Relaxed structures: P63/mmc Zr2N2S(0001) on I41/amd NbBO4(100)

6 cells of Zr2N2S(0001) on 2 of NbBO4(100), with [1-100] along [010]; the film is strained by +1.2% and −0.6% in the plane and −0.1% along its normal. The learned potential PET-MAD placed the film on the substrate, for up to three pairs of terminations. DFT then relaxed up to 6 Å on each side of the interface, with the rest of the substrate held and the rest of the film rigid, and the same atoms of each slab alone.

The interface (24 B, 48 N, 24 Nb, 96 O, 24 S and 48 Zr atoms), relaxed in r2SCAN+rVV10:
264
Lattice="0 6.2162 0 -10.9643 0 0 0 0 57.6" pbc="T T F"
O -5.769 0 7.128
O -0.287 0 7.128
O -6.566 3.107 7.128
O -1.083 3.107 7.128
O -7.841 1.085 8.078
O -2.359 1.085 8.078
O -9.975 2.02 8.078
O -4.492 2.02 8.078
B -5.503 3.105 8.097
B -0.021 3.105 8.097
O -9.976 4.192 8.076
O -4.494 4.192 8.076
O -7.841 5.128 8.076
O -2.359 5.128 8.076
B -6.832 6.214 8.097
B -1.349 6.214 8.097
Nb -8.135 3.107 8.251
Nb -2.653 3.107 8.251
Nb -9.681 6.213 8.251
Nb -4.199 6.213 8.251
O -6.385 3.106 9.356
O -0.903 3.106 9.356
O -5.949 6.214 9.354
O -0.467 6.214 9.354
O -8.618 3.109 10.211
O -3.136 3.109 10.211
O -9.196 6.215 10.211
O -3.714 6.215 10.211
Nb -5.493 0 11.329
Nb -0.011 0 11.329
O -7.276 1.111 11.337
O -1.794 1.111 11.337
O -10.539 1.996 11.338
O -5.057 1.996 11.338
B -9.589 3.107 11.333
Nb -6.841 3.108 11.329
B -4.107 3.107 11.333
Nb -1.359 3.108 11.329
O -10.54 4.22 11.338
O -5.058 4.22 11.338
O -7.276 5.104 11.338
O -1.794 5.104 11.338
B -8.228 6.215 11.333
B -2.746 6.215 11.333
O -9.182 0 12.44
O -3.699 0 12.44
O -8.635 3.108 12.44
O -3.153 3.108 12.44
O -5.894 0 13.326
O -0.412 0 13.326
O -6.44 3.108 13.326
O -0.958 3.108 13.326
Nb -9.594 0 14.437
B -6.853 0 14.437
Nb -4.112 0 14.437
B -1.371 0 14.437
O -7.811 1.111 14.437
O -2.329 1.111 14.437
O -10.006 1.997 14.437
O -4.524 1.997 14.437
Nb -8.223 3.108 14.437
B -5.482 3.108 14.437
Nb -2.741 3.108 14.437
B 0 3.108 14.437
O -10.006 4.219 14.437
O -4.524 4.219 14.437
O -7.811 5.105 14.437
O -2.329 5.105 14.437
O -5.894 0 15.548
O -0.412 0 15.548
O -6.44 3.108 15.548
O -0.958 3.108 15.548
O -9.182 0 16.434
O -3.699 0 16.434
O -8.635 3.108 16.434
O -3.153 3.108 16.434
B -8.223 0 17.545
Nb -5.482 0 17.545
B -2.741 0 17.545
Nb 0 0 17.545
O -7.265 1.111 17.545
O -1.783 1.111 17.545
O -10.552 1.997 17.545
O -5.07 1.997 17.545
B -9.594 3.108 17.545
Nb -6.853 3.108 17.545
B -4.112 3.108 17.545
Nb -1.371 3.108 17.545
O -10.552 4.219 17.545
O -5.07 4.219 17.545
O -7.265 5.105 17.545
O -1.783 5.105 17.545
O -9.182 0 18.656
O -3.699 0 18.656
O -8.635 3.108 18.656
O -3.153 3.108 18.656
O -5.894 0 19.542
O -0.412 0 19.542
O -6.44 3.108 19.542
O -0.958 3.108 19.542
B -6.877 0.011 20.618
Nb -4.076 0.004 20.614
O -10.02 1.991 20.631
Nb -8.259 3.112 20.614
B -5.457 3.119 20.616
O -2.314 5.099 20.632
Nb -9.629 0.003 20.707
O -7.814 1.119 20.662
O -2.319 1.103 20.657
O -4.516 2.008 20.674
Nb -2.705 3.111 20.705
B -0.027 3.097 20.683
O -10.016 4.211 20.658
O -4.522 4.227 20.661
O -7.819 5.116 20.676
B -1.343 6.205 20.683
O -5.868 0.046 21.731
O -6.467 3.153 21.73
O -0.958 3.074 21.794
O -0.411 6.183 21.793
O -8.683 3.038 22.597
O -3.653 6.149 22.595
O -9.189 0.066 22.739
O -3.145 3.172 22.731
Nb -5.467 0.088 23.624
O -5.152 2.082 23.591
Nb -6.867 3.196 23.621
O -7.182 5.191 23.59
B -8.208 0.002 23.811
B -2.761 0.034 23.767
O -1.742 1.084 23.773
B -9.572 3.143 23.772
B -4.127 3.111 23.802
O -10.591 4.191 23.776
O -7.245 1.153 23.973
O -10.451 1.98 24.04
Nb -1.414 3.064 24.001
O -5.087 4.261 23.963
O -1.881 5.087 24.025
Nb -10.921 6.171 24.004
O -3.842 0.335 24.725
O -8.488 3.447 24.725
O -3.302 2.91 24.96
O -9.029 6.013 24.972
N -1.085 2.937 26.007
N -0.297 6.056 25.999
N -5.443 2.358 26.475
N -6.855 5.467 26.463
Zr -3.61 1.461 26.597
Zr -8.68 4.56 26.61
N -8.813 2.43 26.813
N -3.493 5.543 26.815
Zr -10.677 1.672 26.982
Zr -1.636 4.78 26.994
Zr -7.115 1.334 27.143
Zr -5.186 4.444 27.145
S -8.943 0.22 28.775
S -1.531 0.486 28.813
S -3.367 3.333 28.784
S -10.777 3.59 28.809
S -5.264 0.358 28.926
S -7.048 3.469 28.92
Zr -10.733 1.385 30.739
Zr -3.413 1.381 30.723
Zr -8.899 4.488 30.723
Zr -1.579 4.493 30.739
Zr -7.055 1.384 30.754
Zr -5.255 4.494 30.754
N -8.908 2.396 31.156
N -5.23 2.413 31.192
N -1.583 2.418 31.183
N -10.727 5.526 31.181
N -7.083 5.52 31.193
N -3.403 5.505 31.158
N -10.724 1.397 32.917
N -7.069 1.397 32.917
N -3.414 1.397 32.917
N -8.897 4.505 32.917
N -5.242 4.505 32.917
N -1.587 4.505 32.917
Zr -8.897 2.42 33.358
Zr -5.242 2.42 33.358
Zr -1.587 2.42 33.358
Zr -10.724 5.528 33.358
Zr -7.069 5.528 33.358
Zr -3.414 5.528 33.358
S -8.897 0.356 35.253
S -5.242 0.356 35.253
S -1.587 0.356 35.253
S -10.724 3.465 35.253
S -7.069 3.465 35.253
S -3.415 3.465 35.253
Zr -8.897 2.42 37.148
Zr -5.242 2.42 37.148
Zr -1.587 2.42 37.148
Zr -10.724 5.528 37.148
Zr -7.069 5.528 37.148
Zr -3.415 5.528 37.148
N -10.724 1.396 37.59
N -7.069 1.396 37.59
N -3.415 1.396 37.59
N -8.897 4.505 37.59
N -5.242 4.505 37.59
N -1.587 4.505 37.59
N -8.897 2.409 39.33
N -5.242 2.409 39.33
N -1.587 2.409 39.33
N -10.724 5.517 39.33
N -7.069 5.517 39.33
N -3.415 5.517 39.33
Zr -10.724 1.385 39.772
Zr -7.069 1.385 39.772
Zr -3.415 1.385 39.772
Zr -8.897 4.493 39.772
Zr -5.242 4.493 39.772
Zr -1.587 4.493 39.772
S -8.897 0.341 41.667
S -5.242 0.341 41.667
S -1.587 0.341 41.667
S -10.724 3.45 41.667
S -7.069 3.45 41.667
S -3.414 3.45 41.667
Zr -10.724 1.386 43.562
Zr -7.069 1.386 43.562
Zr -3.415 1.386 43.562
Zr -8.897 4.494 43.562
Zr -5.242 4.494 43.562
Zr -1.587 4.494 43.562
N -8.897 2.409 44.003
N -5.242 2.409 44.003
N -1.587 2.409 44.003
N -10.724 5.518 44.003
N -7.069 5.518 44.003
N -3.414 5.518 44.003
N -10.724 1.397 45.744
N -7.069 1.397 45.744
N -3.414 1.397 45.744
N -8.897 4.505 45.744
N -5.242 4.505 45.744
N -1.587 4.505 45.744
Zr -8.899 2.421 46.175
Zr -5.244 2.421 46.175
Zr -1.589 2.421 46.175
Zr -10.726 5.529 46.175
Zr -7.071 5.529 46.175
Zr -3.416 5.529 46.175
S -8.898 0.358 48.069
S -5.243 0.358 48.069
S -1.588 0.358 48.069
S -10.725 3.466 48.069
S -7.07 3.466 48.069
S -3.415 3.466 48.069
Zr -8.896 2.429 49.94
Zr -5.241 2.429 49.94
Zr -1.586 2.429 49.94
Zr -10.723 5.537 49.94
Zr -7.068 5.537 49.94
Zr -3.413 5.537 49.94
N -10.723 1.401 50.474
N -7.068 1.401 50.474
N -3.414 1.401 50.474
N -8.896 4.509 50.474
N -5.241 4.509 50.474
N -1.586 4.509 50.474

The strained slab of P63/mmc Zr2N2S(0001) alone (48 N, 24 S and 48 Zr atoms), relaxed in r2SCAN+rVV10:
120
Lattice="0 6.2162 0 -10.9643 0 0 0 0 38.4" pbc="T T F"
N -8.895 2.385 7.199
N -5.24 2.385 7.199
N -1.585 2.385 7.199
N -10.722 5.493 7.199
N -7.067 5.493 7.199
N -3.412 5.494 7.199
Zr -10.722 1.355 7.713
Zr -7.067 1.354 7.713
Zr -3.412 1.354 7.713
Zr -8.894 4.463 7.713
Zr -5.24 4.462 7.713
Zr -1.585 4.463 7.713
S -8.895 0.316 9.588
S -5.24 0.316 9.589
S -1.586 0.316 9.588
S -10.722 3.424 9.588
S -7.067 3.424 9.589
S -3.413 3.424 9.589
Zr -10.723 1.36 11.478
Zr -7.068 1.36 11.479
Zr -3.413 1.36 11.479
Zr -8.895 4.468 11.478
Zr -5.24 4.468 11.479
Zr -1.586 4.468 11.478
N -8.895 2.384 11.918
N -5.241 2.384 11.918
N -1.586 2.384 11.918
N -10.723 5.492 11.918
N -7.068 5.492 11.918
N -3.413 5.492 11.918
N -10.723 1.372 13.654
N -7.068 1.372 13.654
N -3.413 1.372 13.654
N -8.895 4.48 13.654
N -5.24 4.48 13.654
N -1.586 4.48 13.654
Zr -8.895 2.396 14.096
Zr -5.24 2.396 14.096
Zr -1.586 2.396 14.096
Zr -10.723 5.504 14.096
Zr -7.068 5.504 14.096
Zr -3.413 5.504 14.096
S -8.895 0.332 15.991
S -5.241 0.332 15.991
S -1.586 0.332 15.991
S -10.723 3.44 15.991
S -7.068 3.44 15.991
S -3.413 3.44 15.991
Zr -8.895 2.396 17.886
Zr -5.24 2.396 17.886
Zr -1.586 2.396 17.886
Zr -10.723 5.503 17.886
Zr -7.068 5.503 17.886
Zr -3.413 5.503 17.886
N -10.723 1.372 18.327
N -7.068 1.372 18.327
N -3.413 1.372 18.327
N -8.895 4.48 18.327
N -5.24 4.48 18.327
N -1.586 4.48 18.327
N -8.895 2.384 20.068
N -5.241 2.384 20.068
N -1.586 2.384 20.068
N -10.723 5.492 20.068
N -7.068 5.492 20.068
N -3.413 5.492 20.068
Zr -10.723 1.361 20.51
Zr -7.068 1.361 20.51
Zr -3.413 1.361 20.51
Zr -8.895 4.469 20.51
Zr -5.241 4.469 20.51
Zr -1.586 4.469 20.51
S -8.895 0.317 22.405
S -5.24 0.317 22.405
S -1.586 0.317 22.405
S -10.723 3.425 22.405
S -7.068 3.425 22.405
S -3.413 3.425 22.405
Zr -10.723 1.361 24.299
Zr -7.068 1.361 24.299
Zr -3.413 1.361 24.299
Zr -8.895 4.469 24.299
Zr -5.24 4.469 24.299
Zr -1.586 4.469 24.299
N -8.895 2.385 24.741
N -5.24 2.385 24.741
N -1.586 2.385 24.741
N -10.723 5.493 24.741
N -7.068 5.493 24.741
N -3.413 5.493 24.741
N -10.723 1.372 26.482
N -7.068 1.372 26.482
N -3.413 1.372 26.482
N -8.895 4.48 26.482
N -5.24 4.48 26.482
N -1.586 4.48 26.482
Zr -8.897 2.396 26.913
Zr -5.242 2.396 26.913
Zr -1.588 2.396 26.913
Zr -10.725 5.504 26.913
Zr -7.07 5.504 26.913
Zr -3.415 5.504 26.913
S -8.896 0.333 28.807
S -5.242 0.333 28.807
S -1.587 0.333 28.807
S -10.724 3.441 28.807
S -7.069 3.441 28.807
S -3.414 3.441 28.807
Zr -8.894 2.404 30.677
Zr -5.239 2.404 30.677
Zr -1.585 2.404 30.677
Zr -10.722 5.512 30.677
Zr -7.067 5.512 30.677
Zr -3.412 5.512 30.677
N -10.722 1.377 31.211
N -7.067 1.377 31.211
N -3.412 1.377 31.211
N -8.894 4.485 31.211
N -5.24 4.485 31.211
N -1.585 4.485 31.211
